Relaxed structures: Fm-3m CoSi2(111) on P-3m1 PdTe2(0001)

9 cells of CoSi2(111) on 7 of PdTe2(0001), with [1-10] along [5-4-10]; the film is strained by −4.7% and −4.7% in the plane and +4.4% along its normal. The learned potential PET-MAD placed the film on the substrate, for up to three pairs of terminations. DFT then relaxed up to 6 Å on each side of the interface, with the rest of the substrate held and the rest of the film rigid, and the same atoms of each slab alone.

The interface (36 Co, 21 Pd, 72 Si and 42 Te atoms), relaxed in r2SCAN+rVV10:
171
Lattice="-2.0278 10.537 0 -8.1114 -7.0247 0 0 0 40.32" pbc="T T F"
Te -8.113 -2.342 6.963
Te -4.058 -2.342 6.963
Te -6.085 1.171 6.963
Te -2.03 1.171 6.963
Te -8.113 4.683 6.963
Te -4.058 4.683 6.963
Te -2.03 8.195 6.963
Pd -6.085 -3.513 8.332
Pd -8.113 -0.001 8.332
Pd -4.057 -0.001 8.332
Pd -0.002 -0.001 8.332
Pd -6.085 3.511 8.332
Pd -2.03 3.511 8.332
Pd -4.057 7.024 8.332
Te -8.115 -4.684 9.675
Te -6.087 -1.171 9.675
Te -2.031 -1.171 9.675
Te -8.115 2.341 9.675
Te -4.059 2.341 9.675
Te -6.087 5.853 9.675
Te -2.031 5.853 9.675
Te -8.111 -2.342 12.137
Te -4.056 -2.342 12.137
Te -6.084 1.171 12.137
Te -2.028 1.171 12.137
Te -8.111 4.683 12.137
Te -4.056 4.683 12.137
Te -2.028 8.195 12.137
Pd -6.083 -3.512 13.504
Pd -8.111 0 13.504
Pd -4.056 0 13.504
Pd 0 0 13.504
Pd -6.084 3.512 13.504
Pd -2.028 3.512 13.504
Pd -4.056 7.025 13.504
Te -8.111 -4.683 14.871
Te -6.084 -1.171 14.871
Te -2.028 -1.171 14.871
Te -8.111 2.342 14.871
Te -4.056 2.342 14.871
Te -6.084 5.854 14.871
Te -2.028 5.854 14.871
Te -2.05 1.097 17.166
Te -6.148 1.233 17.168
Te -4.004 4.74 17.163
Te -8.181 -2.269 17.27
Te -4.009 -2.322 17.255
Te -8.146 4.627 17.255
Te -2.054 8.21 17.445
Pd -4.079 0.035 18.508
Pd -6.061 3.508 18.509
Pd -2.081 3.508 18.5
Pd -6.106 -3.499 18.568
Pd -8.087 -6.999 18.725
Pd -8.152 -0.02 18.735
Pd -4.11 7.08 18.741
Te -8.185 -4.561 19.867
Te -6.009 -1.165 19.865
Te -4.049 2.326 19.881
Te -6.177 5.771 19.863
Te -1.937 -0.927 20.349
Te -8.013 2.154 20.342
Te -2.332 5.86 20.375
Si -2.869 0.938 22.295
Si -6.016 2.053 22.347
Si -8.178 -3.841 22.383
Si -5.451 -1.496 22.393
Si -8.774 -0.42 22.367
Si -9.474 3.294 22.358
Si -3.444 4.247 22.356
Si -6.79 5.508 22.38
Si -4.223 7.851 22.376
Co -1.398 -0.676 22.93
Co -8.152 1.595 22.936
Co -2.785 6.313 22.974
Co -6.783 -5.385 23.201
Co -4.136 -3.066 23.21
Co -7.484 -1.92 23.207
Co -4.796 0.452 23.2
Co -2.081 2.768 23.206
Co -5.44 3.961 23.209
Si -2.086 8.269 23.893
Si -3.413 -1.095 24.001
Si -6.816 0.058 24.015
Si -0.718 1.233 24.019
Si -7.475 3.542 24.004
Si -1.437 4.747 24.008
Si -4.784 5.909 24.026
Si -6.138 -3.451 24.08
Si -4.106 2.392 24.102
Si -1.397 -0.71 25.37
Si -8.174 1.618 25.371
Si -2.755 6.329 25.382
Si -6.798 -5.399 25.486
Si -4.107 -3.051 25.492
Si -7.498 -1.886 25.491
Si -4.787 0.446 25.489
Si -2.073 2.794 25.492
Si -5.454 3.972 25.494
Co -2.083 8.272 26.231
Co -3.392 -1.102 26.326
Co -6.838 0.088 26.331
Co -0.727 1.204 26.331
Co -7.497 3.537 26.327
Co -1.437 4.772 26.328
Co -4.751 5.928 26.338
Co -6.137 -3.446 26.383
Co -4.107 2.397 26.384
Si -8.188 -3.843 27.234
Si -5.451 -1.479 27.235
Si -6.8 5.505 27.231
Si -8.86 -0.314 27.253
Si -2.752 0.839 27.27
Si -6.135 2.011 27.274
Si -9.518 3.165 27.262
Si -3.439 4.35 27.271
Si -4.088 7.869 27.26
Si -6.13 -3.431 28.686
Si -3.426 -1.089 28.686
Si -6.806 0.081 28.686
Si -0.723 1.252 28.686
Si -4.102 2.423 28.686
Si -7.482 3.594 28.686
Si -1.399 4.764 28.686
Si -4.778 5.935 28.686
Si -2.074 8.277 28.686
Co -8.16 -3.821 29.562
Co -5.456 -1.479 29.562
Co -8.836 -0.309 29.562
Co -2.752 0.862 29.562
Co -6.132 2.033 29.562
Co -9.512 3.204 29.562
Co -3.428 4.374 29.562
Co -6.808 5.545 29.562
Co -4.104 7.887 29.562
Si -6.806 -5.382 30.431
Si -4.102 -3.04 30.431
Si -7.482 -1.87 30.431
Si -1.399 -0.699 30.431
Si -4.778 0.472 30.431
Si -8.158 1.643 30.431
Si -2.074 2.814 30.431
Si -5.454 3.984 30.431
Si -2.75 6.326 30.431
Si -8.161 -3.824 31.867
Si -5.457 -1.482 31.867
Si -8.837 -0.312 31.867
Si -2.754 0.859 31.867
Si -6.133 2.03 31.867
Si -9.513 3.201 31.867
Si -3.43 4.372 31.867
Si -6.809 5.542 31.867
Si -4.106 7.884 31.867
Co -6.81 -5.386 32.759
Co -4.106 -3.045 32.759
Co -7.486 -1.874 32.759
Co -1.402 -0.703 32.759
Co -4.782 0.468 32.759
Co -8.162 1.639 32.759
Co -2.078 2.809 32.759
Co -5.458 3.98 32.759
Co -2.754 6.322 32.759
Si -6.135 -3.432 33.472
Si -3.431 -1.091 33.472
Si -6.811 0.08 33.472
Si -0.727 1.251 33.472
Si -4.107 2.422 33.472
Si -7.487 3.592 33.472
Si -1.403 4.763 33.472
Si -4.783 5.934 33.472
Si -2.079 8.275 33.472

The strained slab of Fm-3m CoSi2(111) alone (36 Co and 72 Si atoms), relaxed in r2SCAN+rVV10:
108
Lattice="-2.0278 10.537 0 -8.1114 -7.0247 0 0 0 25.6" pbc="T T F"
Si -8.183 -3.86 7.126
Si -5.479 -1.519 7.126
Si -8.858 -0.348 7.126
Si -2.775 0.823 7.126
Si -6.155 1.994 7.126
Si -9.535 3.164 7.126
Si -3.451 4.335 7.126
Si -6.831 5.506 7.126
Si -4.127 7.848 7.126
Co -6.83 -5.419 7.907
Co -4.126 -3.078 7.907
Co -7.506 -1.907 7.907
Co -1.422 -0.736 7.907
Co -4.802 0.435 7.907
Co -8.182 1.605 7.907
Co -2.098 2.776 7.907
Co -5.478 3.947 7.907
Co -2.774 6.288 7.907
Si -6.153 -3.464 8.822
Si -3.449 -1.122 8.822
Si -6.829 0.048 8.822
Si -0.745 1.219 8.822
Si -4.125 2.39 8.822
Si -7.505 3.561 8.822
Si -1.421 4.731 8.822
Si -4.801 5.902 8.822
Si -2.097 8.244 8.822
Si -6.826 -5.408 10.234
Si -4.123 -3.067 10.234
Si -7.502 -1.896 10.234
Si -1.419 -0.725 10.234
Si -4.799 0.445 10.234
Si -8.178 1.616 10.234
Si -2.095 2.787 10.234
Si -5.474 3.958 10.234
Si -2.771 6.299 10.234
Co -6.151 -3.458 11.153
Co -3.447 -1.116 11.153
Co -6.827 0.055 11.153
Co -0.743 1.225 11.153
Co -4.123 2.396 11.153
Co -7.502 3.567 11.153
Co -1.419 4.738 11.153
Co -4.799 5.908 11.153
Co -2.095 8.25 11.153
Si -8.18 -3.852 12.09
Si -5.476 -1.511 12.09
Si -8.856 -0.34 12.09
Si -2.772 0.831 12.09
Si -6.152 2.002 12.09
Si -9.532 3.172 12.09
Si -3.448 4.343 12.09
Si -6.828 5.514 12.09
Si -4.124 7.856 12.09
Si -6.144 -3.441 13.514
Si -3.441 -1.099 13.514
Si -6.82 0.071 13.514
Si -0.737 1.242 13.514
Si -4.117 2.413 13.514
Si -7.496 3.584 13.514
Si -1.413 4.754 13.514
Si -4.793 5.925 13.514
Si -2.089 8.267 13.514
Co -8.174 -3.831 14.391
Co -5.47 -1.489 14.391
Co -8.85 -0.319 14.391
Co -2.766 0.852 14.391
Co -6.146 2.023 14.391
Co -9.526 3.194 14.391
Co -3.442 4.364 14.391
Co -6.822 5.535 14.391
Co -4.118 7.877 14.391
Si -6.82 -5.392 15.26
Si -4.117 -3.05 15.26
Si -7.496 -1.88 15.26
Si -1.413 -0.709 15.26
Si -4.793 0.462 15.26
Si -8.172 1.633 15.26
Si -2.089 2.804 15.26
Si -5.469 3.974 15.26
Si -2.765 6.316 15.26
Si -8.175 -3.834 16.695
Si -5.472 -1.492 16.695
Si -8.852 -0.322 16.695
Si -2.768 0.849 16.695
Si -6.148 2.02 16.695
Si -9.527 3.191 16.695
Si -3.444 4.362 16.695
Si -6.824 5.532 16.695
Si -4.12 7.874 16.695
Co -6.824 -5.396 17.588
Co -4.12 -3.055 17.588
Co -7.5 -1.884 17.588
Co -1.417 -0.713 17.588
Co -4.796 0.458 17.588
Co -8.176 1.628 17.588
Co -2.093 2.799 17.588
Co -5.472 3.97 17.588
Co -2.769 6.311 17.588
Si -6.149 -3.442 18.301
Si -3.445 -1.101 18.301
Si -6.825 0.07 18.301
Si -0.742 1.241 18.301
Si -4.121 2.412 18.301
Si -7.501 3.582 18.301
Si -1.418 4.753 18.301
Si -4.797 5.924 18.301
Si -2.093 8.265 18.301
